Relaxed point defects in MgCa3Cu4N4 (P-4m2)

Each is one defect in a periodic cell, named by the atoms that it adds and removes. Nearby atoms may have rearranged, and its site needn't be the most stable one. Unless it was free, the lattice is the bulk crystal's, which may come from another functional.

One interstitial Mg atom (Ca24Cu32Mg9N32, charge +2), relaxed in r2SCAN:
97
Lattice="7.2757 7.2757 0 -7.2757 7.2757 0 0 0 13.0057" pbc="T T T"
Mg -0.123 3.734 0.013
Mg -3.52 7.138 0.012
Mg 0.006 7.265 0.008
Mg 3.63 7.262 0.005
Mg -5.459 9.074 0.002
Mg 0.009 10.882 0.009
Mg 3.629 10.883 0.012
Mg -3.518 11.011 0.011
Mg -0.121 14.409 0.009
N 0.138 1.801 1.266
N -3.636 5.407 1.313
N -0.005 5.468 1.312
N 3.639 5.467 1.312
N -3.773 9.075 1.263
N -0.035 9.074 1.313
N 3.675 9.069 1.314
N -0.004 12.682 1.313
Cu -1.743 1.795 1.395
Cu -1.892 9.075 1.397
Cu 1.82 9.072 1.412
Cu -1.82 5.436 1.471
Cu 1.817 5.43 1.459
Cu -1.819 12.71 1.471
Cu 1.817 12.716 1.462
Cu -5.451 9.074 2.31
Ca -0.061 3.692 3.145
Ca -3.577 7.177 3.146
Ca 0.007 7.28 3.109
Ca 3.636 7.279 3.111
Ca 0.006 10.866 3.111
Ca 3.639 10.863 3.108
Ca -3.574 10.97 3.146
Ca -0.058 14.456 3.144
Cu -5.451 9.072 4.698
N -1.83 3.615 4.816
N 1.819 3.612 4.824
Cu -1.813 5.434 4.828
Cu 1.813 5.436 4.76
N -5.457 7.257 4.825
N -1.808 7.254 4.817
N 1.819 7.252 4.797
N 5.446 7.254 4.814
Cu -1.821 9.073 4.806
Cu 1.823 9.072 4.795
Cu 5.45 9.072 4.809
N -1.806 10.891 4.818
N 1.82 10.892 4.798
Cu -1.813 12.71 4.826
Cu 1.814 12.708 4.76
Ca -0.002 3.614 6.501
Ca -3.639 7.252 6.502
Ca 0.008 7.261 6.504
Ca 3.627 7.26 6.501
Ca -3.639 10.892 6.502
Ca 0.007 10.881 6.5
Ca 3.629 10.882 6.503
Ca -0.001 14.531 6.504
N 0.003 1.801 8.187
N -3.637 5.425 8.197
Cu -1.817 5.432 8.185
N 0.002 5.442 8.197
Cu 1.82 5.433 8.201
N 3.639 5.446 8.197
N -3.638 9.073 8.184
N 0 9.075 8.22
Cu 1.82 9.071 8.212
N 3.639 9.071 8.221
Cu -1.817 12.71 8.186
N 0.002 12.698 8.196
Cu 1.82 12.709 8.201
Cu -5.455 9.073 8.312
Cu -1.817 9.071 8.259
Cu 5.455 9.072 8.258
Ca -0.073 3.676 9.879
Ca -3.561 7.193 9.874
Ca 0.029 7.253 9.909
Ca 3.614 7.252 9.911
Ca 0.028 10.891 9.911
Ca 3.616 10.891 9.909
Ca -3.558 10.952 9.875
Ca -0.07 14.47 9.872
Cu -5.451 9.073 10.694
Cu -1.815 5.435 11.547
Cu -1.812 12.711 11.545
Cu 1.819 5.359 11.628
Cu -5.457 5.511 11.627
Cu -1.827 9.073 11.557
Cu 1.823 9.072 11.604
Cu 5.456 9.073 11.558
N -1.849 3.62 11.707
N 1.817 7.217 11.703
N -1.793 7.251 11.707
N 5.43 7.251 11.705
N -1.791 10.895 11.706
N 1.819 10.928 11.703
N 1.821 3.479 11.76
N -5.459 7.39 11.761

N in place of one Ca atom (Ca23Cu32Mg8N33, charge +1), loosely relaxed in r2SCAN:
96
Lattice="7.2757 7.2757 0 -7.2757 7.2757 0 0 0 13.0057" pbc="T T T"
Mg -0.004 3.622 0.027
Mg -3.625 7.277 0
Mg -0.004 10.934 0.024
Mg 7.272 7.276 0.111
N 0.005 1.821 1.333
N -3.626 5.45 1.264
N 0.007 5.458 1.283
N 3.64 5.451 1.257
N -3.627 9.105 1.262
N 0.007 9.096 1.28
N 3.641 9.104 1.256
N 0.005 12.733 1.333
Cu 1.829 1.831 1.444
Cu -5.446 5.448 1.445
Cu -1.808 5.433 1.422
Cu 1.823 5.434 1.413
Cu -1.808 9.121 1.42
Cu 1.824 9.12 1.411
Cu -1.817 1.833 1.463
Cu -1.817 12.72 1.465
Ca -3.528 7.279 3.044
Ca -3.638 3.641 3.107
Ca 0.014 3.641 3.109
Ca 0.044 7.278 3.098
Ca 3.571 7.279 3.054
Ca -3.639 10.908 3.106
Ca 0.014 10.91 3.106
Ca -7.235 7.277 3.225
N -5.24 7.275 4.63
N 5.339 7.275 4.575
Cu 5.43 5.477 4.719
Cu 5.43 9.074 4.722
N -1.795 3.627 4.823
N 1.778 3.623 4.835
Cu -1.787 5.449 4.798
Cu -5.412 5.488 4.807
Cu 1.836 5.452 4.844
N -1.721 7.275 4.782
N 1.838 7.275 4.836
Cu -5.412 9.062 4.808
Cu -1.788 9.102 4.798
Cu 1.836 9.099 4.846
N -1.795 10.925 4.821
N 1.778 10.928 4.834
Ca -0.013 3.474 6.435
Ca -3.592 7.275 6.405
Ca -0.014 11.077 6.437
Ca -3.645 3.65 6.473
Ca 0.033 7.276 6.49
Ca 3.798 7.271 6.459
Ca -3.644 10.901 6.473
N 6.658 7.266 7.63
N -0.031 1.195 7.924
N -0.031 13.337 7.933
Cu -5.476 5.738 8.133
Cu -5.477 8.805 8.126
Cu -1.815 1.858 8.225
Cu -1.835 5.402 8.181
N -0.01 5.354 8.188
Cu 1.815 5.354 8.192
N 3.645 5.448 8.2
N -3.68 5.47 8.177
N -3.682 9.082 8.177
Cu -1.836 9.149 8.18
N 3.648 9.1 8.198
N -0.009 9.198 8.191
Cu 1.816 9.195 8.189
Cu -1.819 12.684 8.24
Ca -3.662 3.667 9.891
Ca -3.607 7.277 9.906
Ca 0.002 7.275 9.878
Ca 3.602 7.276 9.891
Ca -3.664 10.882 9.893
Ca -0.003 3.668 9.96
Ca -0.003 10.893 9.958
Ca -7.242 7.272 10.114
Cu -1.808 1.82 11.509
Cu -1.812 5.458 11.543
Cu 1.811 5.457 11.546
Cu -1.81 9.097 11.541
Cu 1.81 9.097 11.545
Cu -1.81 12.734 11.507
Cu 1.809 1.819 11.57
Cu 1.811 12.735 11.569
N -1.815 3.637 11.682
N 1.803 3.636 11.68
N -1.808 7.277 11.675
N 1.81 7.277 11.666
N 5.449 7.277 11.717
N -1.815 10.917 11.681
N 1.804 10.918 11.678
N -5.45 7.277 11.768
Mg -3.629 3.637 13.004
Mg 0.003 7.277 13.001
Mg 3.638 7.277 12.996
Mg -3.63 10.919 13.004

N in place of one Ca atom (Ca23Cu32Mg8N33, charge -1, atomic moments summing to 1.4 μB), loosely relaxed in r2SCAN:
96
Lattice="7.2757 7.2757 0 -7.2757 7.2757 0 0 0 13.0057" pbc="T T T"
Mg -3.632 7.276 0.018
Mg -7.264 7.275 0.152
N 0.004 1.946 1.117
N 0.008 12.601 1.096
N -3.639 5.456 1.3
N 0.004 5.48 1.289
N 3.648 5.462 1.298
N -3.64 9.091 1.303
N 0.005 9.073 1.293
N 3.649 9.086 1.296
Cu -1.79 1.84 1.39
Cu 1.797 1.826 1.414
Cu 1.825 5.46 1.444
Cu 1.826 9.092 1.447
Cu -1.79 12.705 1.379
Cu 1.798 12.723 1.408
Cu -1.816 5.463 1.462
Cu -1.816 9.09 1.47
Ca 3.729 7.276 3.023
Ca -0.006 3.513 3.061
Ca 3.611 3.615 3.063
Ca -3.651 3.658 3.068
Ca -3.718 7.268 3.118
Ca 0.043 7.273 3.074
Ca -0.001 11.057 3.053
N 6.285 6.937 4.048
Cu 1.873 5.453 4.732
Cu -1.818 9.073 4.746
Cu 1.88 9.11 4.733
N -1.824 3.65 4.777
N 1.776 3.632 4.761
Cu -5.406 5.496 4.798
Cu -1.82 5.463 4.761
N -1.715 7.269 4.771
N 1.896 7.28 4.777
Cu -5.413 9.072 4.797
N -1.86 10.879 4.811
N 1.767 10.934 4.76
N 5.345 7.309 4.916
Cu -1.865 12.652 4.863
Cu 5.303 9.159 4.981
N -5.204 7.288 5.053
Ca -7.161 7.281 6.426
Ca 3.599 3.607 6.499
Ca -3.685 3.695 6.502
Ca 0.013 3.665 6.471
Ca 0.049 7.276 6.468
Ca 3.575 7.281 6.538
Ca 0.012 10.883 6.475
Ca -3.491 7.278 6.56
Cu -1.809 1.814 8.103
Cu 5.469 5.479 8.131
N 0.012 12.743 8.14
N 0.012 1.812 8.166
Cu -1.8 5.446 8.244
Cu -5.444 5.472 8.207
N -3.621 5.457 8.236
N 0.015 5.463 8.18
Cu 1.83 5.467 8.213
N 3.648 5.46 8.189
Cu -5.443 9.088 8.202
N -3.62 9.106 8.231
Cu -1.801 9.106 8.244
N 0.014 9.092 8.181
Cu 1.829 9.093 8.203
N 3.646 9.106 8.201
Ca -3.619 3.631 9.899
Ca 0.016 3.621 9.879
Ca -7.271 7.278 9.922
Ca -3.646 7.281 9.934
Ca 0.015 7.276 9.899
Ca 3.673 7.283 9.909
Ca -3.62 10.925 9.898
Ca 0.018 10.938 9.875
Cu -1.81 5.463 11.516
Cu 1.839 5.463 11.512
Cu -1.809 9.088 11.516
Cu 1.838 9.088 11.512
Cu -1.799 1.821 11.567
Cu 1.82 1.819 11.557
Cu -5.456 5.457 11.554
N -1.813 10.902 11.644
N 1.839 10.902 11.645
Cu -1.798 12.73 11.559
N -1.813 3.649 11.65
N 1.838 3.649 11.65
N -5.447 7.276 11.72
N -1.811 7.276 11.702
N 1.824 7.275 11.689
N 5.451 7.276 11.7
Mg -3.63 3.644 12.994
Mg 0.011 3.704 12.959
Mg 0.003 7.277 13.001
Mg 3.643 7.273 12.988
Mg 0.012 10.844 12.954
Mg -3.626 10.907 12.993

N in place of one Ca atom (Ca23Cu32Mg8N33, charge -3), loosely relaxed in r2SCAN:
96
Lattice="7.2757 7.2757 0 -7.2757 7.2757 0 0 0 13.0057" pbc="T T T"
Mg 0.012 3.589 0.011
Mg -7.265 7.265 0.001
Mg 0.012 7.258 0.001
Mg 0.013 10.909 0.019
N 0.022 1.794 1.282
N -3.616 5.439 1.254
N 0.021 5.444 1.279
N 3.655 5.421 1.256
N -3.612 9.081 1.275
N 0.014 9.071 1.306
N 3.649 9.08 1.251
N 0.018 12.709 1.296
Cu -1.797 5.434 1.423
Cu 1.838 5.414 1.404
Cu -5.432 9.073 1.437
Cu -1.799 9.094 1.438
Cu 1.83 9.085 1.412
Cu 1.838 12.711 1.428
Cu 5.473 9.073 1.474
Cu -1.803 12.696 1.471
Ca 3.52 7.248 3.025
Ca 0.089 3.629 3.077
Ca -3.526 7.249 3.06
Ca 0.023 7.247 3.123
Ca -3.622 10.889 3.13
Ca 0.015 10.887 3.133
Ca 3.595 10.9 3.071
Ca -7.215 7.25 3.151
N -1.788 3.658 4.421
N 5.331 7.226 4.365
N -5.255 7.251 4.563
Cu 5.472 9.066 4.653
Cu -1.806 12.728 4.68
N 1.832 3.599 4.833
Cu -1.784 5.427 4.799
Cu -5.441 5.461 4.786
N -1.774 7.255 4.816
N 1.825 7.252 4.782
Cu -5.425 9.045 4.768
N -1.8 10.898 4.823
N 1.791 10.901 4.813
Cu 1.827 5.426 4.869
Cu -1.788 9.076 4.851
Cu 1.828 9.075 4.852
Ca 3.936 7.346 6.448
N -1.995 2.006 6.494
Ca -0.071 3.355 6.529
Ca 0.039 7.234 6.491
Ca -3.725 7.256 6.464
Ca -3.637 10.91 6.499
Ca 3.66 10.882 6.505
Ca 0.009 11.003 6.521
Cu 1.848 5.46 8.133
N 3.673 5.426 8.196
N -3.629 5.466 8.211
Cu -1.803 5.453 8.152
N 0.021 5.461 8.19
N 0.016 9.049 8.171
N -3.628 9.078 8.18
Cu -1.806 9.056 8.159
Cu 1.844 9.052 8.197
Cu -1.774 12.702 8.232
Cu 1.812 12.717 8.212
Cu -1.791 1.805 8.336
Cu -5.458 9.076 8.308
N 0.021 12.555 8.408
N 0.044 1.935 8.621
N 3.616 9.07 8.563
Ca 0.022 14.491 9.848
Ca -3.629 3.675 9.937
Ca 3.646 7.194 9.928
Ca -3.618 7.26 9.873
Ca 0.027 7.256 9.873
Ca 0.028 10.815 9.932
Ca -3.618 10.896 9.877
Ca 0.031 3.753 9.965
Cu -1.788 1.803 11.532
Cu -5.429 9.078 11.531
Cu -1.806 5.447 11.58
Cu 1.852 5.44 11.592
Cu -1.814 9.075 11.552
Cu 1.831 9.074 11.584
Cu -1.794 12.708 11.561
Cu 1.832 12.716 11.574
N -1.801 3.628 11.741
N 1.852 3.623 11.734
N -5.432 7.259 11.705
N -1.799 7.263 11.694
N 1.827 7.256 11.72
N 5.482 7.253 11.711
N -1.803 10.888 11.716
N 1.832 10.894 11.738
Mg -3.61 3.613 13.004
Mg -3.632 7.261 12.986
Mg 3.688 7.262 12.991
Mg -3.614 10.889 13.002

N in place of one Ca atom (Ca23Cu32Mg8N33, charge -2, atomic moments summing to 0.7 μB), loosely relaxed in r2SCAN:
96
Lattice="7.2757 7.2757 0 -7.2757 7.2757 0 0 0 13.0057" pbc="T T T"
Mg -3.634 7.278 0.02
Mg 0.001 7.279 0.002
Mg -7.265 7.281 0.132
N 0.004 1.946 1.086
N 0.006 12.615 1.068
N -3.638 5.457 1.293
N 0.003 5.479 1.287
N 3.646 5.462 1.285
N -3.639 9.092 1.296
N 0.004 9.078 1.288
N 3.645 9.086 1.286
Cu -1.793 1.837 1.377
Cu 1.799 1.827 1.396
Cu 1.823 5.452 1.448
Cu -1.793 12.718 1.361
Cu 1.8 12.726 1.383
Cu -1.816 5.457 1.466
Cu -1.815 9.098 1.472
Cu 1.822 9.106 1.458
Ca 3.721 7.269 3.039
Ca 0.002 3.458 3.073
Ca -3.645 3.652 3.078
Ca -3.713 7.271 3.135
Ca 0.033 7.28 3.082
Ca -3.643 10.897 3.079
Ca -0.006 11.143 3.087
N 6.404 7.117 4.165
Cu 1.908 5.447 4.738
Cu 1.909 9.108 4.736
N -1.778 3.628 4.76
N 1.777 3.618 4.752
Cu -1.822 5.448 4.762
Cu -5.355 5.492 4.836
N -1.717 7.261 4.76
N 1.824 7.278 4.767
Cu -5.361 9.064 4.822
Cu -1.836 9.077 4.766
N -1.781 10.889 4.759
N 1.783 10.938 4.756
N 5.291 7.26 4.91
Cu 5.211 9.127 4.943
Cu 5.227 5.391 4.965
N -5.149 7.28 5.076
Ca 0.015 3.652 6.447
Ca -7.163 7.278 6.375
Ca 0.015 10.891 6.445
Ca 3.609 3.61 6.484
Ca -3.664 3.668 6.487
Ca 0.039 7.272 6.454
Ca 3.551 7.275 6.527
Ca -3.456 7.276 6.569
Cu 5.461 5.474 8.098
Cu 5.464 9.076 8.115
N 0.009 12.735 8.147
N 0.011 1.815 8.157
Cu -1.802 5.431 8.237
Cu -5.444 5.465 8.185
N 0.011 5.452 8.185
Cu 1.825 5.455 8.204
N 3.64 5.452 8.237
Cu -5.442 9.088 8.193
Cu -1.801 9.119 8.241
N 0.013 9.096 8.183
Cu 1.826 9.095 8.207
N 3.642 9.106 8.229
N -3.621 5.441 8.251
N -3.62 9.111 8.252
Ca -3.622 3.628 9.908
Ca 0.016 3.611 9.873
Ca -7.272 7.273 9.899
Ca -3.646 7.275 9.931
Ca 0.012 7.275 9.894
Ca 3.673 7.276 9.91
Ca -3.621 10.925 9.907
Ca 0.015 10.942 9.871
Cu 1.818 1.82 11.548
Cu -1.808 5.464 11.519
Cu 1.831 5.463 11.514
Cu -1.808 9.089 11.518
Cu 1.83 9.088 11.512
Cu -1.796 1.822 11.558
N 1.835 3.649 11.649
N -1.814 10.902 11.647
N 1.835 10.901 11.647
Cu -1.796 12.731 11.561
Cu 1.817 12.731 11.55
N -1.813 3.65 11.65
N -5.446 7.276 11.705
N -1.813 7.276 11.705
N 1.817 7.275 11.691
N 5.449 7.277 11.69
Mg -3.631 3.641 12.995
Mg 0.009 3.705 12.961
Mg 3.639 7.278 12.987
Mg 0.009 10.846 12.963
Mg -3.63 10.907 12.996

N in place of one Cu atom (Ca24Cu31Mg8N33, charge -2), loosely relaxed in r2SCAN:
96
Lattice="7.2757 7.2757 0 -7.2757 7.2757 0 0 0 13.0057" pbc="T T T"
Mg -3.643 3.645 0.005
Mg -0.008 3.646 0.022
Mg 3.645 3.643 0.023
Mg -3.631 7.267 0.012
Mg -0.002 7.275 0.011
Mg 3.635 7.273 0.013
Mg 0.004 10.92 0.006
Mg -0.006 14.543 0.013
N -0.005 1.814 1.266
N -3.635 5.455 1.262
N -0.002 5.453 1.29
N 3.639 5.454 1.293
N -3.632 9.088 1.267
N 0.001 9.098 1.283
N 3.636 9.094 1.286
N -0.001 12.731 1.268
Cu -1.819 1.82 1.447
Cu -5.457 9.084 1.366
Cu 1.818 5.45 1.471
Cu -5.455 5.465 1.524
Cu -1.819 5.455 1.493
Cu -1.818 9.097 1.451
Cu 1.819 9.1 1.469
Cu -1.818 12.73 1.492
Ca -3.614 3.645 3.118
Ca -0.004 7.262 3.126
Ca 3.641 7.262 3.127
Ca -0.02 10.926 3.12
Ca 0.107 3.548 3.198
Ca 3.528 3.543 3.197
Ca -7.201 7.34 3.162
Ca -3.714 7.339 3.157
N -5.445 8.339 4.537
Cu 1.842 12.638 4.565
Cu 1.819 9.116 4.735
N -1.79 3.637 4.808
N 1.819 3.796 4.826
Cu -1.838 5.461 4.776
Cu 1.818 5.557 4.783
N -1.818 7.283 4.808
N 5.455 7.281 4.806
N 1.816 7.352 4.823
Cu -1.798 9.098 4.786
Cu 5.429 9.097 4.793
N -1.846 10.913 4.808
Cu -1.812 12.734 4.781
N 1.812 10.878 4.871
N -5.474 7.065 5.02
Ca 0.076 3.616 6.437
Ca 3.559 3.615 6.437
Ca -0.001 0.067 6.483
Ca -3.63 3.669 6.475
Ca 0.004 7.281 6.478
Ca 3.627 7.282 6.478
Ca -3.648 7.351 6.473
Ca -0.012 10.938 6.477
Cu -1.816 1.839 8.233
N 0.004 1.845 8.22
Cu -5.456 5.487 8.224
N -3.637 5.491 8.185
Cu -1.817 5.472 8.203
N 0 5.46 8.203
Cu 1.82 5.472 8.218
N 3.638 5.463 8.208
Cu 5.454 5.473 8.203
N -3.642 9.12 8.216
Cu -1.821 9.112 8.237
N -0.001 9.115 8.204
Cu 1.819 9.108 8.231
N 3.639 9.117 8.203
N 0 12.76 8.184
Cu 1.819 1.831 8.299
Ca -0.006 0.009 9.904
Ca -3.642 3.66 9.893
Ca -0.005 3.661 9.905
Ca 3.641 3.662 9.905
Ca -3.634 7.285 9.901
Ca 0.002 7.282 9.897
Ca 3.637 7.284 9.899
Ca 0.002 10.936 9.893
Cu 1.816 1.826 11.541
Cu -5.457 5.462 11.544
Cu -1.814 9.1 11.543
Cu 1.816 9.1 11.546
Cu -1.824 1.824 11.552
Cu -1.824 5.462 11.55
Cu 1.819 5.463 11.552
Cu 5.455 5.462 11.557
N -1.827 3.644 11.699
N 1.815 3.645 11.703
N -5.458 7.28 11.698
N -1.815 7.281 11.701
N 1.818 7.282 11.708
N 5.45 7.28 11.701
N -1.812 10.919 11.701
N 1.818 10.918 11.699

N in place of one Cu atom (Ca24Cu31Mg8N33, charge -1, atomic moments summing to 0.7 μB), loosely relaxed in r2SCAN:
96
Lattice="7.2757 7.2757 0 -7.2757 7.2757 0 0 0 13.0057" pbc="T T T"
Mg -3.643 3.643 0.007
Mg -0.009 3.635 0.037
Mg 3.636 3.637 0.023
Mg -3.624 7.267 0.007
Mg -0.001 7.265 0.018
Mg 3.634 7.269 0.012
Mg -0.001 10.913 0.007
N -0.01 1.786 1.269
N -0.002 5.439 1.307
N -3.636 5.459 1.283
N 3.632 5.452 1.303
Cu -5.457 9.073 1.342
N -3.631 9.088 1.274
N 0.001 9.091 1.298
N 3.632 9.095 1.287
N -0.004 12.72 1.286
Cu -1.816 9.1 1.443
Cu 5.451 9.098 1.429
Cu -1.814 5.439 1.497
Cu 1.813 5.432 1.478
Cu -5.456 5.463 1.487
Cu 1.816 9.105 1.46
Cu -1.827 12.709 1.476
Ca -3.592 3.647 3.109
Ca -3.682 7.338 3.115
Ca -0.014 7.254 3.122
Ca 3.609 7.274 3.113
Ca 7.214 7.288 3.074
Ca 0.002 10.911 3.116
Ca 0.16 3.472 3.239
Ca 3.564 3.57 3.183
N -5.59 8.346 4.256
Cu -5.294 5.447 4.692
N -1.754 3.634 4.812
Cu -1.85 5.458 4.776
Cu 5.434 5.458 4.785
Cu 1.844 5.569 4.813
N -1.847 7.287 4.825
N 5.415 7.276 4.803
N 1.779 7.382 4.795
Cu -1.806 9.101 4.796
Cu 5.414 9.096 4.798
Cu 1.843 9.16 4.77
N -1.802 10.915 4.803
N 1.817 10.95 4.841
N 1.883 3.797 4.88
N -5.527 7.212 4.964
Ca -0.061 0.065 6.494
Ca -3.608 3.648 6.492
Ca 0.083 3.646 6.465
Ca 3.61 3.648 6.479
Ca -3.63 7.293 6.51
Ca -0.003 7.289 6.488
Ca 3.605 7.287 6.491
Ca 0.005 10.939 6.486
Cu -1.815 1.84 8.236
N 0.007 1.842 8.197
Cu -5.456 5.48 8.212
N -3.636 5.473 8.196
Cu -1.814 5.466 8.217
N 0.002 5.466 8.214
Cu 1.821 5.482 8.235
N 3.64 5.47 8.223
Cu 5.455 5.477 8.211
N -3.638 9.098 8.193
Cu -1.817 9.109 8.229
N 0.001 9.117 8.202
Cu 1.82 9.112 8.225
N 3.641 9.11 8.21
N 0.001 12.764 8.179
Cu -5.453 9.096 8.271
Ca 0.001 0.01 9.899
Ca -3.64 3.651 9.907
Ca 0.001 3.653 9.913
Ca 3.639 3.65 9.909
Ca -3.629 7.279 9.91
Ca 0.007 7.288 9.908
Ca 3.638 7.289 9.911
Ca 0.002 10.932 9.901
Cu 1.818 1.822 11.543
Cu -5.457 5.459 11.548
Cu -1.819 1.822 11.556
Cu -1.817 5.458 11.556
Cu 1.818 5.46 11.56
Cu 5.457 5.458 11.553
Cu -1.812 9.097 11.552
Cu 1.815 9.098 11.559
N -1.827 3.64 11.708
N 1.814 3.642 11.703
N -5.455 7.276 11.692
N -1.814 7.277 11.704
N 1.817 7.279 11.715
N 5.451 7.276 11.698
N -1.818 10.916 11.702
N 1.814 10.917 11.703
Mg -0.007 14.536 12.998

N in place of one Mg atom (Ca24Cu32Mg7N33, charge +1), loosely relaxed in r2SCAN:
96
Lattice="7.2757 7.2757 0 -7.2757 7.2757 0 0 0 13.0057" pbc="T T T"
Mg 3.591 3.617 0.007
Mg -0.002 3.658 0.042
Mg 0.013 7.268 0.003
Mg 3.608 10.935 0.006
Mg 3.414 7.285 0.082
Mg 0.044 10.847 0.074
N 3.666 5.474 1.244
N -3.646 5.461 1.289
N 0.008 5.502 1.291
N 0.007 9.02 1.31
N -3.652 9.097 1.288
N 3.654 9.091 1.269
Cu 1.783 1.835 1.39
Cu -1.82 5.476 1.419
Cu 1.834 5.466 1.432
Cu -1.825 9.071 1.416
Cu 1.83 9.08 1.448
Cu -1.757 12.733 1.379
Cu 1.791 12.717 1.366
Cu -1.8 1.866 1.477
N -0.011 2.069 1.487
N 0.018 12.42 1.549
Ca -7.259 7.266 2.927
Ca -3.631 3.662 3.107
Ca -3.645 7.278 3.07
Ca 0.005 7.261 3.098
Ca 3.67 7.267 3.111
Ca -3.621 10.913 3.096
Ca 0.012 3.727 3.155
Ca 0.003 10.797 3.186
N -5.475 7.277 4.733
Cu -1.803 1.82 4.758
Cu 1.817 1.82 4.786
N -1.815 3.641 4.822
N 1.843 3.642 4.819
Cu -1.826 5.461 4.807
Cu 1.848 5.46 4.803
N -1.821 7.277 4.781
N 1.84 7.277 4.795
N 5.483 7.276 4.757
Cu -1.832 9.091 4.818
Cu 1.851 9.092 4.805
N -1.821 10.912 4.833
N 1.842 10.911 4.833
Cu -1.802 12.732 4.785
Cu 1.815 12.735 4.796
Ca -0.001 0.009 6.481
Ca -3.618 3.628 6.495
Ca 0.006 3.614 6.512
Ca 3.647 3.659 6.498
Ca -3.655 7.278 6.46
Ca 0.007 7.277 6.485
Ca 3.671 7.28 6.487
Ca 0.009 10.943 6.521
Cu -1.807 5.447 8.16
N 0.01 5.449 8.196
Cu -5.448 5.484 8.202
N -3.628 5.458 8.165
Cu 1.826 5.463 8.204
N 3.648 5.465 8.227
Cu -5.447 9.08 8.211
N -3.628 9.109 8.173
Cu -1.809 9.111 8.165
N 0.008 9.105 8.199
Cu 1.824 9.093 8.213
N 3.643 9.1 8.208
N 0.008 1.812 8.254
Cu 5.469 5.509 8.278
Cu 5.464 9.056 8.319
N 0.009 12.754 8.274
Ca -3.511 7.28 9.828
Ca 0.006 3.649 9.915
Ca 3.611 3.614 9.886
Ca -3.678 3.695 9.877
Ca 0.016 7.273 9.884
Ca 3.555 7.277 9.857
Ca 0.011 10.902 9.911
Ca -7.143 7.294 9.998
N -5.181 7.273 11.465
Cu 5.264 9.168 11.509
Cu 1.805 5.439 11.564
Cu -5.443 5.489 11.62
Cu -1.802 5.47 11.58
Cu -5.426 9.062 11.601
Cu -1.793 9.083 11.579
Cu 1.833 9.105 11.553
N -1.879 10.884 11.649
N 1.781 3.618 11.719
N -1.827 3.663 11.682
N -1.737 7.28 11.682
N 1.82 7.271 11.66
N 5.261 7.331 11.689
N 1.776 10.924 11.72
Cu -1.759 12.654 11.722
N 6.279 7.001 12.417
Mg -3.618 7.277 12.968

N in place of one Mg atom (Ca24Cu32Mg7N33, charge -1, atomic moments summing to 1.5 μB), loosely relaxed in r2SCAN:
96
Lattice="7.2757 7.2757 0 -7.2757 7.2757 0 0 0 13.0057" pbc="T T T"
Mg 0 7.272 0.001
Mg -0.001 10.901 0.074
N 0.003 1.911 1.177
N -3.644 5.453 1.305
N 0.001 5.464 1.311
N 3.645 5.452 1.305
N 0.001 8.999 1.337
N -3.635 9.078 1.308
N 3.638 9.079 1.31
Cu -1.826 5.439 1.442
Cu 1.828 5.44 1.442
Cu -1.79 12.709 1.4
Cu 1.791 12.707 1.401
Cu -5.432 9.106 1.514
Cu -1.819 9.054 1.459
Cu 1.82 9.054 1.453
Cu 5.436 9.106 1.505
N 0 12.435 1.597
Ca -0.001 14.414 2.994
Ca 0.002 3.644 3.088
Ca -3.64 7.236 3.086
Ca 0.001 7.237 3.104
Ca 3.645 7.239 3.085
Ca -3.607 10.914 3.102
Ca 3.611 10.913 3.102
Ca 0.005 10.766 3.181
Cu -1.77 1.78 4.7
Cu 1.77 1.781 4.695
N -1.807 3.603 4.785
N 1.81 3.604 4.788
Cu -1.803 5.423 4.775
Cu 1.804 5.423 4.779
N -5.474 7.239 4.768
N -1.83 7.239 4.806
N 1.828 7.24 4.8
N 5.471 7.238 4.772
Cu -1.838 9.057 4.82
Cu 1.839 9.058 4.83
N -1.836 10.876 4.85
N 1.839 10.877 4.848
Cu -1.802 12.696 4.8
Cu 1.803 12.697 4.803
Ca -3.615 3.619 6.498
Ca -0.001 3.586 6.495
Ca 3.616 3.617 6.499
Ca 3.66 7.247 6.478
Ca -3.664 7.25 6.479
Ca -0.002 7.255 6.503
Ca -0.001 10.917 6.537
Ca 0 14.533 6.521
N -3.632 5.428 8.177
Cu -1.816 5.423 8.191
N 0.001 5.425 8.185
Cu 1.817 5.424 8.188
N 3.634 5.427 8.178
Cu -5.458 9.067 8.205
N -3.638 9.092 8.173
Cu -1.817 9.101 8.184
N 0 9.092 8.212
Cu 1.817 9.099 8.176
N 3.639 9.091 8.171
Cu 5.458 9.066 8.204
Cu -1.819 12.721 8.219
Cu 1.821 12.719 8.214
N 0.001 1.779 8.267
N 0.001 12.739 8.261
Ca -3.527 7.277 9.848
Ca 3.529 7.28 9.848
Ca 0.002 3.616 9.894
Ca 0.003 7.27 9.912
Ca -3.636 10.889 9.926
Ca 3.64 10.885 9.925
Ca 0.004 10.929 9.963
Ca 0.002 14.518 10.108
N -5.131 7.256 11.445
N 5.134 7.254 11.441
Cu -1.817 5.469 11.547
Cu -5.431 5.477 11.619
Cu 1.82 5.468 11.552
Cu 5.434 5.476 11.616
Cu -1.783 9.104 11.583
Cu 1.786 9.105 11.589
N 1.86 3.65 11.658
N -1.856 3.651 11.657
N -1.751 7.285 11.703
N 1.754 7.285 11.701
Cu -1.722 1.753 11.761
Cu 1.72 1.751 11.767
N -1.799 10.917 11.754
N 1.803 10.918 11.751
N 0.001 1.673 12.849
Mg 0.001 3.87 12.878
Mg -3.604 7.254 12.948
Mg 3.609 7.253 12.946
Mg -3.641 3.646 13.001
Mg 3.644 3.644 13.002
